Relaxed structures from a DFT study of Ni on Cu's site at the 1/2⟨110⟩ edge dislocation in Cu (Fm-3m)

They can include metastable forms and reference structures, such as a clean host or a free molecule. Learned potentials proposed many of the starting structures, and made any amorphous part.

The defect in the dipole's cell (Cu743Ni), relaxed in PBEsol with the first 498 atoms held:
744
Lattice="39.2928 0 0 0.0652 24.6673 2.1821 0 0 8.7284" pbc="T T T"
Cu 5.089 1.185 0.643
Cu 7.713 1.241 0.63
Cu 12.999 1.242 0.629
Cu 15.63 1.194 0.639
Cu 10.354 1.254 0.627
Cu 18.799 7.198 0.646
Cu 26.096 0.787 0.714
Cu 28.706 0.751 0.716
Cu 31.32 0.75 0.717
Cu 33.928 0.782 0.716
Cu 23.487 0.863 0.704
Cu 36.534 0.855 0.705
Cu 20.872 0.974 0.684
Cu 39.145 0.963 0.687
Cu 2.47 1.083 0.664
Cu 18.251 1.096 0.66
Cu 4.413 7.314 0.707
Cu 16.393 7.328 0.745
Cu 6.801 7.376 0.841
Cu 14.007 7.36 0.882
Cu 9.194 7.347 0.952
Cu 11.606 7.337 0.968
Cu 11.69 3.262 1.247
Cu 1.09 3.043 1.344
Cu 19.637 3.057 1.338
Cu 3.714 3.163 1.313
Cu 6.355 3.248 1.277
Cu 14.358 3.248 1.267
Cu 17.007 3.177 1.303
Cu 9.016 3.266 1.251
Cu 27.433 2.8 1.384
Cu 30.016 2.782 1.385
Cu 32.599 2.797 1.386
Cu 35.184 2.846 1.381
Cu 22.25 2.94 1.364
Cu 24.846 2.852 1.379
Cu 37.776 2.931 1.367
Cu 0.648 9.191 1.385
Cu 20.147 9.207 1.397
Cu 3.089 9.328 1.43
Cu 17.708 9.346 1.448
Cu 5.526 9.432 1.498
Cu 15.269 9.433 1.52
Cu 2.964 15.559 1.514
Cu 5.437 15.64 1.531
Cu 15.375 15.643 1.532
Cu 17.848 15.568 1.511
Cu 7.921 15.679 1.546
Cu 12.893 15.679 1.548
Cu 10.399 9.442 1.607
Cu 12.832 9.444 1.587
Cu 7.966 9.455 1.571
Cu 10.407 15.689 1.554
Cu 10.356 5.27 1.825
Cu 13.034 5.269 1.841
Cu 4.961 5.233 1.935
Cu 15.742 5.24 1.909
Cu 7.671 5.276 1.856
Cu 21.044 5.02 2.031
Cu 38.989 5.01 2.039
Cu 2.3 5.124 2.001
Cu 18.425 5.138 1.986
Cu 23.625 4.925 2.056
Cu 36.414 4.918 2.061
Cu 1.818 11.341 2.164
Cu 18.982 11.357 2.171
Cu 4.266 11.46 2.203
Cu 6.72 11.522 2.248
Cu 16.533 11.468 2.212
Cu 27.432 23.404 2.246
Cu 30.076 23.39 2.249
Cu 32.718 23.4 2.246
Cu 24.803 23.457 2.235
Cu 35.344 23.451 2.234
Cu 37.963 23.549 2.213
Cu 22.181 23.559 2.213
Cu 1.288 23.669 2.191
Cu 19.561 23.681 2.189
Cu 3.9 23.779 2.171
Cu 16.947 23.789 2.17
Cu 6.506 23.856 2.16
Cu 9.114 23.892 2.158
Cu 11.727 23.894 2.159
Cu 14.338 23.862 2.16
Cu 9.175 11.532 2.286
Cu 11.625 11.528 2.291
Cu 14.078 11.518 2.26
Cu 1.626 17.575 2.27
Cu 19.193 17.585 2.266
Cu 4.123 17.67 2.273
Cu 6.636 17.729 2.274
Cu 14.188 17.732 2.275
Cu 16.699 17.677 2.273
Cu 9.154 17.755 2.276
Cu 11.671 17.755 2.277
Cu 3.779 1.138 2.835
Cu 6.399 1.22 2.817
Cu 14.316 1.224 2.814
Cu 16.941 1.15 2.831
Cu 9.031 1.251 2.81
Cu 11.678 1.251 2.809
Cu 0.765 7.115 2.794
Cu 20.02 7.13 2.805
Cu 3.209 7.248 2.841
Cu 30.013 0.746 2.898
Cu 24.791 0.82 2.893
Cu 27.4 0.765 2.898
Cu 32.625 0.761 2.899
Cu 35.231 0.814 2.894
Cu 22.18 0.915 2.877
Cu 37.838 0.906 2.879
Cu 1.16 1.023 2.858
Cu 19.562 1.036 2.854
Cu 17.591 7.269 2.869
Cu 3.01 13.484 2.937
Cu 17.794 13.494 2.938
Cu 5.608 7.36 2.953
Cu 15.2 7.36 2.996
Cu 5.47 13.57 2.965
Cu 7.936 13.607 2.993
Cu 10.403 13.612 3.007
Cu 12.869 13.604 2.997
Cu 15.334 13.572 2.97
Cu 0.148 19.567 3.039
Cu 20.692 19.578 3.042
Cu 2.738 19.674 3.008
Cu 18.099 19.684 3.009
Cu 5.306 19.753 2.991
Cu 7.864 19.8 2.985
Cu 10.417 19.815 2.985
Cu 12.971 19.803 2.987
Cu 15.529 19.76 2.993
Cu 12.81 7.347 3.118
Cu 7.995 7.365 3.088
Cu 10.399 7.336 3.155
Cu 7.683 3.263 3.444
Cu 10.353 3.264 3.428
Cu 13.026 3.259 3.437
Cu 20.946 2.996 3.534
Cu 39.077 2.984 3.539
Cu 2.4 3.104 3.512
Cu 18.324 3.12 3.504
Cu 5.032 3.214 3.477
Cu 15.685 3.222 3.467
Cu 26.14 2.821 3.565
Cu 28.725 2.787 3.567
Cu 31.308 2.786 3.568
Cu 33.891 2.817 3.567
Cu 23.549 2.892 3.555
Cu 36.479 2.884 3.558
Cu 1.87 9.259 3.587
Cu 18.926 9.278 3.602
Cu 4.307 9.389 3.643
Cu 14.05 9.445 3.74
Cu 16.489 9.4 3.664
Cu 6.747 9.452 3.719
Cu 1.733 15.503 3.684
Cu 19.077 15.513 3.68
Cu 4.199 15.605 3.705
Cu 16.613 15.611 3.704
Cu 6.678 15.664 3.721
Cu 9.164 15.687 3.733
Cu 11.65 15.686 3.735
Cu 14.135 15.665 3.723
Cu 22.108 21.536 3.732
Cu 38.032 21.527 3.731
Cu 1.356 21.648 3.703
Cu 19.487 21.659 3.703
Cu 3.956 21.751 3.683
Cu 6.545 21.821 3.673
Cu 14.296 21.827 3.674
Cu 16.885 21.76 3.683
Cu 9.128 21.856 3.671
Cu 11.711 21.858 3.672
Cu 9.183 9.448 3.778
Cu 11.615 9.441 3.786
Cu 9.018 5.274 4.016
Cu 11.693 5.269 4.009
Cu 17.093 5.196 4.133
Cu 6.315 5.265 4.074
Cu 14.385 5.262 4.051
Cu 22.338 4.968 4.228
Cu 37.699 4.961 4.234
Cu 0.993 5.065 4.204
Cu 19.741 5.077 4.194
Cu 3.622 5.183 4.154
Cu 5.203 23.822 4.347
Cu 15.642 23.831 4.346
Cu 7.809 23.879 4.34
Cu 10.42 23.897 4.341
Cu 13.033 23.882 4.341
Cu 3.041 11.406 4.365
Cu 17.758 11.419 4.373
Cu 5.492 11.499 4.407
Cu 15.305 11.501 4.418
Cu 0.389 17.517 4.444
Cu 20.428 17.526 4.438
Cu 26.115 23.425 4.424
Cu 28.753 23.394 4.43
Cu 31.399 23.391 4.43
Cu 34.033 23.419 4.424
Cu 23.492 23.503 4.407
Cu 36.653 23.495 4.406
Cu 20.87 23.62 4.383
Cu 39.272 23.609 4.384
Cu 2.595 23.727 4.363
Cu 18.253 23.739 4.361
Cu 7.948 11.531 4.452
Cu 10.4 11.53 4.475
Cu 12.851 11.526 4.461
Cu 2.872 17.626 4.455
Cu 17.949 17.636 4.453
Cu 5.379 17.704 4.455
Cu 7.895 17.745 4.457
Cu 12.93 17.747 4.459
Cu 15.445 17.709 4.456
Cu 10.413 17.758 4.459
Cu 20.872 0.974 5.048
Cu 2.47 1.083 5.029
Cu 18.251 1.096 5.024
Cu 5.089 1.185 5.007
Cu 7.713 1.241 4.994
Cu 12.999 1.242 4.993
Cu 15.63 1.194 5.003
Cu 10.354 1.254 4.991
Cu 21.253 7.069 4.975
Cu 38.819 7.058 4.969
Cu 1.993 7.179 4.992
Cu 18.799 7.198 5.011
Cu 26.096 0.787 5.079
Cu 28.706 0.751 5.08
Cu 31.32 0.75 5.081
Cu 33.928 0.782 5.08
Cu 23.487 0.863 5.068
Cu 36.534 0.855 5.07
Cu 39.145 0.963 5.051
Cu 4.413 7.314 5.071
Cu 16.393 7.328 5.109
Cu 1.784 13.423 5.105
Cu 19.02 13.436 5.105
Cu 4.239 13.533 5.133
Cu 16.565 13.54 5.136
Cu 6.801 7.376 5.206
Cu 14.007 7.36 5.246
Cu 6.703 13.594 5.162
Cu 9.17 13.612 5.185
Cu 11.636 13.61 5.187
Cu 14.101 13.593 5.167
Cu 22.005 19.517 5.248
Cu 38.132 19.508 5.243
Cu 1.447 19.623 5.204
Cu 19.391 19.634 5.205
Cu 4.023 19.717 5.18
Cu 16.812 19.727 5.182
Cu 6.586 19.781 5.169
Cu 9.141 19.811 5.166
Cu 11.694 19.812 5.167
Cu 14.249 19.785 5.171
Cu 9.194 7.347 5.316
Cu 11.606 7.337 5.332
Cu 6.355 3.248 5.641
Cu 14.358 3.248 5.632
Cu 9.016 3.266 5.615
Cu 11.69 3.262 5.612
Cu 27.433 2.8 5.749
Cu 35.184 2.846 5.746
Cu 22.25 2.94 5.728
Cu 24.846 2.852 5.743
Cu 37.776 2.931 5.731
Cu 1.09 3.043 5.708
Cu 19.637 3.057 5.702
Cu 3.714 3.163 5.677
Cu 17.007 3.177 5.668
Cu 30.016 2.782 5.75
Cu 32.599 2.797 5.75
Cu 0.648 9.191 5.75
Cu 20.147 9.207 5.761
Cu 3.089 9.328 5.794
Cu 17.708 9.346 5.812
Cu 5.526 9.432 5.862
Cu 15.269 9.433 5.884
Cu 7.966 9.455 5.936
Cu 2.964 15.559 5.878
Cu 5.437 15.64 5.896
Cu 15.375 15.643 5.896
Cu 17.848 15.568 5.875
Cu 7.921 15.679 5.91
Cu 10.407 15.689 5.918
Cu 12.893 15.679 5.912
Cu 23.424 21.477 5.933
Cu 36.717 21.469 5.93
Cu 20.795 21.598 5.898
Cu 39.343 21.589 5.898
Cu 2.658 21.703 5.874
Cu 18.184 21.713 5.874
Cu 5.251 21.791 5.859
Cu 7.837 21.843 5.854
Cu 13.003 21.847 5.855
Cu 15.589 21.798 5.86
Cu 10.42 21.861 5.854
Cu 10.399 9.442 5.971
Cu 12.832 9.444 5.951
Cu 7.671 5.276 6.22
Cu 10.356 5.27 6.189
Cu 13.034 5.268 6.205
Cu 18.425 5.138 6.35
Cu 4.961 5.233 6.299
Cu 15.742 5.24 6.273
Cu 23.625 4.925 6.421
Cu 36.414 4.918 6.425
Cu 21.044 5.02 6.395
Cu 38.989 5.01 6.403
Cu 2.3 5.124 6.365
Cu 1.818 11.341 6.528
Cu 18.982 11.357 6.535
Cu 3.9 23.779 6.536
Cu 16.947 23.789 6.534
Cu 6.506 23.856 6.524
Cu 9.114 23.892 6.523
Cu 11.727 23.894 6.523
Cu 14.338 23.862 6.525
Cu 4.266 11.46 6.567
Cu 6.72 11.522 6.612
Cu 9.175 11.532 6.65
Cu 14.078 11.518 6.624
Cu 16.533 11.468 6.577
Cu 1.626 17.575 6.634
Cu 19.193 17.585 6.631
Cu 4.123 17.67 6.637
Cu 6.636 17.729 6.638
Cu 14.188 17.732 6.639
Cu 16.699 17.677 6.637
Cu 9.154 17.755 6.641
Cu 11.671 17.755 6.642
Cu 27.432 23.404 6.61
Cu 30.076 23.39 6.613
Cu 32.718 23.4 6.61
Cu 24.803 23.457 6.599
Cu 35.344 23.451 6.598
Cu 37.963 23.549 6.577
Cu 22.181 23.559 6.577
Cu 1.288 23.669 6.555
Cu 19.561 23.681 6.553
Cu 11.625 11.528 6.655
Cu 22.18 0.915 7.241
Cu 37.838 0.906 7.243
Cu 1.16 1.023 7.222
Cu 19.562 1.036 7.218
Cu 3.779 1.138 7.199
Cu 6.399 1.22 7.181
Cu 14.316 1.224 7.178
Cu 16.941 1.15 7.195
Cu 9.031 1.251 7.173
Cu 11.678 1.251 7.173
Cu 0.765 7.115 7.157
Cu 20.02 7.13 7.168
Cu 3.209 7.248 7.204
Cu 17.591 7.269 7.233
Cu 30.013 0.746 7.262
Cu 24.791 0.82 7.256
Cu 27.4 0.765 7.262
Cu 32.625 0.761 7.263
Cu 35.231 0.814 7.258
Cu 5.608 7.36 7.316
Cu 3.01 13.484 7.302
Cu 17.794 13.494 7.303
Cu 5.47 13.57 7.33
Cu 15.334 13.572 7.334
Cu 7.864 19.8 7.349
Cu 10.417 19.815 7.349
Cu 15.2 7.36 7.36
Cu 7.936 13.607 7.357
Cu 10.403 13.612 7.371
Cu 12.869 13.604 7.362
Cu 0.148 19.567 7.403
Cu 20.692 19.578 7.406
Cu 2.738 19.674 7.372
Cu 18.099 19.684 7.374
Cu 5.306 19.753 7.355
Cu 12.971 19.803 7.351
Cu 15.529 19.76 7.357
Cu 10.399 7.336 7.519
Cu 12.809 7.347 7.482
Cu 7.995 7.365 7.452
Cu 5.032 3.214 7.841
Cu 15.685 3.222 7.83
Cu 7.683 3.263 7.808
Cu 10.353 3.264 7.792
Cu 13.026 3.259 7.801
Cu 26.14 2.821 7.929
Cu 28.725 2.787 7.931
Cu 31.308 2.786 7.932
Cu 33.891 2.817 7.931
Cu 23.549 2.892 7.919
Cu 36.479 2.884 7.921
Cu 20.946 2.996 7.898
Cu 39.077 2.984 7.902
Cu 2.4 3.104 7.875
Cu 18.324 3.12 7.868
Cu 1.87 9.259 7.951
Cu 18.926 9.278 7.965
Cu 4.307 9.389 8.007
Cu 16.489 9.4 8.028
Cu 1.733 15.503 8.049
Cu 19.077 15.513 8.045
Cu 3.956 21.751 8.048
Cu 6.545 21.821 8.037
Cu 14.296 21.827 8.038
Cu 16.885 21.76 8.048
Cu 9.128 21.856 8.036
Cu 11.711 21.858 8.036
Cu 9.183 9.448 8.142
Cu 14.05 9.445 8.104
Cu 6.747 9.452 8.083
Cu 4.199 15.605 8.07
Cu 16.613 15.611 8.069
Cu 6.678 15.664 8.086
Cu 9.164 15.687 8.098
Cu 11.65 15.686 8.099
Cu 14.135 15.665 8.088
Cu 22.108 21.536 8.097
Cu 38.032 21.527 8.095
Cu 1.356 21.648 8.067
Cu 19.487 21.659 8.067
Cu 11.615 9.441 8.15
Cu 6.315 5.265 8.438
Cu 9.018 5.274 8.38
Cu 11.693 5.269 8.373
Cu 14.385 5.262 8.414
Cu 3.622 5.183 8.518
Cu 17.093 5.196 8.497
Cu 22.338 4.968 8.592
Cu 37.699 4.961 8.597
Cu 0.993 5.065 8.568
Cu 19.741 5.077 8.558
Cu 3.041 11.406 8.729
Cu 17.758 11.419 8.737
Cu 20.87 23.62 8.748
Cu 39.272 23.609 8.749
Cu 2.595 23.727 8.727
Cu 18.253 23.739 8.725
Cu 5.203 23.822 8.711
Cu 15.642 23.831 8.711
Cu 7.809 23.879 8.705
Cu 10.42 23.897 8.706
Cu 13.033 23.882 8.706
Cu 5.492 11.499 8.771
Cu 7.948 11.531 8.816
Cu 10.4 11.53 8.839
Cu 12.851 11.526 8.825
Cu 15.305 11.501 8.782
Cu 0.389 17.517 8.809
Cu 20.428 17.526 8.803
Cu 2.872 17.626 8.82
Cu 17.949 17.636 8.818
Cu 5.379 17.704 8.82
Cu 7.895 17.745 8.822
Cu 12.93 17.747 8.823
Cu 15.445 17.709 8.821
Cu 10.413 17.758 8.824
Cu 26.115 23.425 8.789
Cu 28.753 23.394 8.795
Cu 31.399 23.391 8.795
Cu 34.033 23.419 8.789
Cu 23.492 23.503 8.771
Cu 36.653 23.495 8.771
Cu 21.253 7.069 9.338
Cu 38.819 7.058 9.332
Cu 1.993 7.179 9.356
Cu 1.784 13.423 9.47
Cu 19.02 13.436 9.47
Cu 4.239 13.533 9.498
Cu 16.565 13.54 9.501
Cu 6.703 13.594 9.527
Cu 9.17 13.612 9.549
Cu 14.101 13.593 9.532
Cu 4.023 19.717 9.545
Cu 16.812 19.727 9.546
Cu 6.586 19.781 9.534
Cu 9.141 19.811 9.531
Cu 11.694 19.812 9.532
Cu 14.249 19.785 9.536
Cu 11.636 13.61 9.552
Cu 22.005 19.517 9.613
Cu 38.132 19.508 9.608
Cu 1.447 19.623 9.568
Cu 19.391 19.634 9.57
Cu 2.658 21.703 10.239
Cu 18.184 21.713 10.239
Cu 5.251 21.791 10.224
Cu 7.837 21.843 10.218
Cu 13.003 21.847 10.22
Cu 15.589 21.798 10.224
Cu 10.42 21.861 10.219
Cu 23.424 21.477 10.297
Cu 36.717 21.469 10.295
Cu 20.795 21.598 10.263
Cu 39.343 21.589 10.263
Cu 25.072 9.006 1.345
Cu 27.554 8.971 1.329
Cu 30.038 8.959 1.321
Cu 32.522 8.966 1.328
Cu 35.008 8.998 1.343
Cu 22.6 9.086 1.367
Cu 37.483 9.075 1.36
Cu 25.181 15.216 1.364
Cu 34.922 15.206 1.372
Cu 22.743 15.31 1.434
Cu 37.36 15.303 1.44
Cu 0.508 15.44 1.487
Cu 20.303 15.45 1.482
Cu 28.847 17.301 1.914
Cu 31.257 17.294 1.921
Cu 26.448 17.282 2.008
Cu 33.653 17.268 2.023
Cu 28.745 4.833 2.071
Cu 31.297 4.832 2.073
Cu 26.189 4.862 2.068
Cu 33.852 4.858 2.071
Cu 28.817 11.045 2.055
Cu 31.272 11.042 2.056
Cu 33.742 11.047 2.076
Cu 23.884 11.112 2.106
Cu 26.349 11.055 2.076
Cu 36.207 11.102 2.103
Cu 21.429 11.22 2.138
Cu 38.664 11.208 2.132
Cu 24.062 17.326 2.144
Cu 36.04 17.319 2.158
Cu 21.651 17.459 2.235
Cu 38.456 17.452 2.244
Cu 24.998 6.941 2.784
Cu 27.513 6.901 2.781
Cu 30.029 6.888 2.779
Cu 32.547 6.897 2.781
Cu 35.064 6.934 2.784
Cu 22.495 7.017 2.787
Cu 37.572 7.008 2.784
Cu 25.147 13.148 2.826
Cu 27.608 13.119 2.782
Ni 30.049 13.113 2.767
Cu 32.49 13.111 2.785
Cu 34.952 13.138 2.828
Cu 22.692 13.236 2.871
Cu 37.406 13.226 2.872
Cu 0.56 13.357 2.907
Cu 20.245 13.369 2.907
Cu 23.334 19.459 3.099
Cu 36.807 19.451 3.092
Cu 26.038 19.384 3.182
Cu 28.735 19.371 3.229
Cu 31.408 19.366 3.226
Cu 34.109 19.375 3.173
Cu 23.833 9.04 3.538
Cu 26.311 8.982 3.518
Cu 28.795 8.962 3.504
Cu 31.281 8.96 3.504
Cu 33.767 8.976 3.517
Cu 36.248 9.031 3.533
Cu 26.403 15.198 3.507
Cu 28.84 15.189 3.456
Cu 31.262 15.184 3.459
Cu 33.699 15.188 3.514
Cu 21.371 9.142 3.562
Cu 38.714 9.129 3.553
Cu 36.141 15.245 3.59
Cu 23.962 15.253 3.583
Cu 21.524 15.38 3.643
Cu 38.579 15.371 3.648
Cu 24.745 21.429 3.77
Cu 27.403 21.385 3.801
Cu 30.075 21.379 3.812
Cu 32.745 21.378 3.798
Cu 35.398 21.422 3.767
Cu 27.646 17.288 4.132
Cu 30.052 17.302 4.086
Cu 32.456 17.276 4.143
Cu 24.909 4.889 4.246
Cu 35.132 4.884 4.25
Cu 27.579 11.041 4.245
Cu 30.044 11.043 4.225
Cu 32.511 11.036 4.245
Cu 27.468 4.844 4.252
Cu 30.021 4.829 4.254
Cu 32.574 4.842 4.254
Cu 25.114 11.077 4.273
Cu 34.977 11.068 4.272
Cu 37.437 11.15 4.3
Cu 22.655 11.16 4.304
Cu 0.595 11.273 4.329
Cu 20.205 11.288 4.336
Cu 25.257 17.287 4.258
Cu 34.844 17.277 4.275
Cu 22.863 17.388 4.38
Cu 37.242 17.383 4.392
Cu 28.828 13.117 4.943
Cu 31.269 13.113 4.944
Cu 26.254 6.915 4.964
Cu 28.771 6.891 4.961
Cu 31.288 6.889 4.962
Cu 33.806 6.911 4.965
Cu 23.744 6.974 4.967
Cu 36.32 6.967 4.966
Cu 26.374 13.127 4.985
Cu 33.724 13.118 4.988
Cu 23.918 13.184 5.032
Cu 36.181 13.174 5.033
Cu 21.468 13.3 5.072
Cu 38.63 13.289 5.072
Cu 24.681 19.411 5.323
Cu 35.464 19.402 5.313
Cu 27.391 19.374 5.394
Cu 30.071 19.372 5.416
Cu 32.755 19.366 5.387
Cu 30.051 15.202 5.637
Cu 25.071 9.005 5.71
Cu 27.552 8.967 5.692
Cu 30.038 8.959 5.682
Cu 32.524 8.963 5.691
Cu 35.008 8.998 5.707
Cu 22.6 9.086 5.731
Cu 37.483 9.075 5.724
Cu 25.182 15.215 5.727
Cu 27.62 15.197 5.66
Cu 32.482 15.188 5.665
Cu 34.921 15.206 5.735
Cu 22.742 15.31 5.798
Cu 37.36 15.303 5.804
Cu 20.303 15.45 5.846
Cu 0.508 15.44 5.851
Cu 26.071 21.399 5.969
Cu 28.738 21.381 5.991
Cu 31.411 21.377 5.99
Cu 34.075 21.391 5.966
Cu 28.846 17.305 6.279
Cu 31.258 17.298 6.285
Cu 28.745 4.833 6.436
Cu 31.297 4.832 6.437
Cu 26.189 4.863 6.433
Cu 33.852 4.859 6.436
Cu 28.812 11.036 6.415
Cu 31.277 11.033 6.415
Cu 33.743 11.047 6.439
Cu 26.347 11.054 6.44
Cu 26.448 17.281 6.371
Cu 33.653 17.268 6.387
Cu 23.883 11.112 6.471
Cu 36.208 11.102 6.468
Cu 21.429 11.22 6.501
Cu 38.664 11.208 6.496
Cu 24.062 17.325 6.508
Cu 36.04 17.319 6.523
Cu 21.652 17.459 6.599
Cu 38.456 17.452 6.607
Cu 24.998 6.94 7.148
Cu 27.513 6.9 7.145
Cu 30.029 6.887 7.143
Cu 32.547 6.897 7.146
Cu 35.064 6.934 7.149
Cu 37.572 7.008 7.149
Cu 27.601 13.119 7.148
Cu 30.048 13.114 7.13
Cu 32.496 13.112 7.15
Cu 22.495 7.017 7.152
Cu 25.145 13.148 7.191
Cu 34.954 13.139 7.193
Cu 22.691 13.236 7.235
Cu 37.407 13.226 7.236
Cu 0.56 13.357 7.271
Cu 20.245 13.369 7.271
Cu 26.04 19.384 7.547
Cu 34.107 19.375 7.537
Cu 23.334 19.458 7.463
Cu 36.807 19.45 7.456
Cu 28.735 19.374 7.594
Cu 31.408 19.369 7.591
Cu 28.836 15.2 7.825
Cu 31.266 15.195 7.828
Cu 23.834 9.04 7.902
Cu 26.311 8.982 7.883
Cu 28.795 8.96 7.868
Cu 31.281 8.957 7.868
Cu 33.766 8.976 7.881
Cu 36.247 9.031 7.897
Cu 21.371 9.142 7.926
Cu 38.714 9.129 7.917
Cu 26.401 15.2 7.872
Cu 33.702 15.189 7.879
Cu 23.961 15.253 7.947
Cu 36.142 15.245 7.954
Cu 21.524 15.38 8.007
Cu 38.579 15.372 8.013
Cu 24.745 21.429 8.134
Cu 35.398 21.422 8.13
Cu 27.402 21.386 8.165
Cu 30.075 21.379 8.176
Cu 32.745 21.379 8.163
Cu 27.644 17.293 8.497
Cu 30.052 17.303 8.453
Cu 32.458 17.281 8.509
Cu 27.468 4.845 8.616
Cu 30.021 4.83 8.618
Cu 32.574 4.842 8.619
Cu 24.909 4.89 8.61
Cu 35.132 4.884 8.614
Cu 27.58 11.042 8.609
Cu 30.044 11.032 8.595
Cu 32.509 11.036 8.609
Cu 25.115 11.077 8.638
Cu 34.976 11.069 8.636
Cu 25.255 17.287 8.623
Cu 34.846 17.277 8.639
Cu 37.437 11.15 8.664
Cu 22.655 11.16 8.669
Cu 0.595 11.274 8.694
Cu 20.205 11.288 8.7
Cu 22.862 17.388 8.744
Cu 37.242 17.383 8.756
Cu 26.255 6.917 9.329
Cu 28.771 6.891 9.326
Cu 31.288 6.889 9.326
Cu 33.805 6.912 9.33
Cu 23.745 6.974 9.331
Cu 36.319 6.967 9.331
Cu 26.374 13.128 9.35
Cu 28.828 13.114 9.326
Cu 31.269 13.11 9.327
Cu 33.724 13.12 9.353
Cu 23.917 13.184 9.396
Cu 36.181 13.175 9.398
Cu 21.468 13.3 9.436
Cu 38.63 13.289 9.436
Cu 24.682 19.411 9.687
Cu 35.464 19.403 9.677
Cu 27.391 19.376 9.76
Cu 30.071 19.371 9.78
Cu 32.754 19.367 9.753
Cu 27.618 15.198 10.023
Cu 30.051 15.189 10.007
Cu 32.483 15.189 10.029
Cu 26.071 21.399 10.334
Cu 34.075 21.392 10.33
Cu 28.738 21.381 10.356
Cu 31.411 21.377 10.355
